Relaxed point defects in CsTbS2 (R-3m)

Each is one defect in a periodic cell, named by the atoms that it adds and removes. Nearby atoms may have rearranged, and its site needn't be the most stable one. Unless it was free, the lattice is the bulk crystal's, which may come from another functional.

One interstitial H atom (Cs12HS24Tb12, charge +1), relaxed in r2SCAN+rVV10:
49
Lattice="-8.146 2.3516 -8.0242 -2.0365 -8.2304 -8.0242 -10.1825 1.1758 8.0242" pbc="T T T"
Tb -10.155 -3.41 -12.137
S -6.151 -5.891 -10.606
S -12.181 -2.364 -10.579
S -8.166 -2.358 -10.58
S -10.276 -5.9 -10.476
Cs -16.277 -4.678 -8.071
Cs -12.274 -4.67 -7.96
Cs -8.122 -4.679 -7.988
Cs -4.095 -4.706 -8.043
Cs -10.175 -1.168 -8.041
S -4.04 -7.058 -5.461
S -8.142 -7.048 -5.49
S -18.338 -3.511 -5.509
S -14.268 -3.518 -5.485
S -10.181 -3.513 -5.492
S -6.096 -3.508 -5.476
S -12.26 -0.012 -5.522
S -8.145 0.036 -5.495
Tb -5.972 1.146 -4.213
Tb -10.281 1.121 -4.102
Tb -14.228 -5.862 -4.008
Tb -10.168 -5.86 -4.016
Tb -6.102 -5.873 -4.021
Tb -12.229 -2.357 -4.018
Tb -16.288 -2.342 -4.014
Tb -8.148 -2.331 -4.03
Tb -4.072 -2.346 -4.005
Tb -14.273 1.183 -4.009
S -8.13 -4.677 -2.556
S -10.177 -1.154 -2.569
S -6.124 -1.073 -2.566
S -12.204 2.352 -2.565
S -12.217 -4.69 -2.544
S -14.258 -1.173 -2.546
S -2.046 -1.163 -2.549
S -16.29 2.367 -2.54
H -7.442 1.24 -2.242
Cs -12.229 -7.042 -0.022
Cs -10.181 -3.519 -0.032
Cs -6.115 -3.503 -0.024
Cs -16.301 -0.006 -0.033
Cs -12.2 0.003 -0.047
Cs -4.07 0.027 -0.016
Cs -8.192 -0.075 0.125
S -12.219 -2.315 2.513
S -14.198 1.154 2.473
S -10.182 1.185 2.548
S -8.158 -2.355 2.552
Tb -10.172 -1.15 4.028

One interstitial H atom (Cs12HS24Tb12, charge -1), loosely relaxed in r2SCAN+rVV10:
49
Lattice="-8.146 2.3516 -8.0242 -2.0365 -8.2304 -8.0242 -10.1825 1.1758 8.0242" pbc="T T T"
Cs -10.172 -5.874 -16.011
Tb -10.201 -3.525 -12.036
S -6.121 -6.095 -10.546
S -10.195 -5.885 -10.54
S -12.245 -2.346 -10.532
S -8.339 -2.253 -10.55
H -6.109 -3.528 -9.556
Cs -8.118 -4.689 -8.068
Cs -16.301 -4.694 -7.955
Cs -12.215 -4.677 -7.989
Cs -10.211 -1.164 -7.995
Cs -14.295 -1.198 -7.947
S -4.097 -7.063 -5.476
S -8.142 -7.041 -5.47
S -10.168 -3.531 -5.469
S -6.111 -3.529 -5.455
S -12.206 0.007 -5.477
S -8.165 -0.017 -5.474
S -18.298 -3.509 -5.376
S -14.289 -3.506 -5.375
S -16.29 -0.04 -5.373
Tb -14.259 -5.887 -4.004
Tb -10.177 -5.877 -3.991
Tb -6.111 -5.871 -3.992
Tb -12.212 -2.352 -3.995
Tb -8.14 -2.357 -3.992
Tb -4.079 -2.356 -3.994
Tb -14.251 1.183 -3.995
Tb -10.181 1.178 -3.985
Tb -6.115 1.16 -4.011
Tb -16.288 -2.351 -3.59
S -12.203 -4.713 -2.517
S -8.153 -4.707 -2.504
S -10.156 -1.176 -2.51
S -6.117 -1.201 -2.509
S -2.035 -1.174 -2.52
S -14.059 -1.062 -2.507
S -16.292 2.369 -2.515
S -12.207 2.376 -2.509
Cs -14.279 -3.515 -0.044
Cs -16.289 -0.028 -0.044
Cs -12.179 0.024 0.031
Cs -8.122 -0.009 0.036
Cs -4.079 -0.034 0.028
Cs -10.179 -3.538 0.069
S -12.241 -2.342 2.529
S -14.259 1.152 2.531
S -10.168 1.186 2.541
Tb -10.192 -1.172 4.02

One interstitial H atom (Cs12HS24Tb12, atomic moments summing to 0.5 μB), loosely relaxed in r2SCAN+rVV10:
49
Lattice="-8.146 2.3516 -8.0242 -2.0365 -8.2304 -8.0242 -10.1825 1.1758 8.0242" pbc="T T T"
Tb -10.194 -3.484 -12.089
S -10.301 -5.819 -10.562
S -6.069 -5.844 -10.592
S -12.224 -2.35 -10.588
S -8.158 -2.349 -10.587
H -8.876 -6.62 -9.943
Cs -16.319 -4.705 -8.029
Cs -12.272 -4.68 -8.027
Cs -8.145 -4.682 -8.041
Cs -10.19 -1.172 -8.044
Cs -6.122 -1.176 -8.033
S -8.155 -7.056 -5.509
S -4.082 -7.062 -5.508
S -18.345 -3.535 -5.475
S -14.264 -3.52 -5.51
S -10.199 -3.53 -5.511
S -6.117 -3.535 -5.512
S -12.248 -0.006 -5.524
S -8.155 0.007 -5.483
Tb -10.228 1.15 -4.068
Tb -14.261 -5.871 -4.028
Tb -10.189 -5.882 -4.039
Tb -6.121 -5.882 -4.035
Tb -12.233 -2.357 -4.029
Tb -8.158 -2.359 -4.039
Tb -4.088 -2.353 -4.032
Tb -16.293 -2.345 -4.031
Tb -14.273 1.177 -4.035
Tb -6.095 1.156 -3.986
S -12.213 -4.703 -2.557
S -8.156 -4.711 -2.561
S -14.257 -1.164 -2.554
S -10.195 -1.176 -2.561
S -6.126 -1.232 -2.567
S -2.047 -1.174 -2.559
S -12.236 2.349 -2.566
S -16.304 2.351 -2.555
Cs -4.125 0.028 -0.051
Cs -14.254 -3.529 -0.027
Cs -10.18 -3.531 -0.018
Cs -6.125 -3.533 -0.028
Cs -12.227 0.013 -0.021
Cs -8.165 -0.013 -0.022
Cs -0.009 -0.007 -0.009
S -12.229 -2.336 2.5
S -8.159 -2.349 2.515
S -14.263 1.179 2.534
S -10.191 1.176 2.517
Tb -10.189 -1.169 3.993
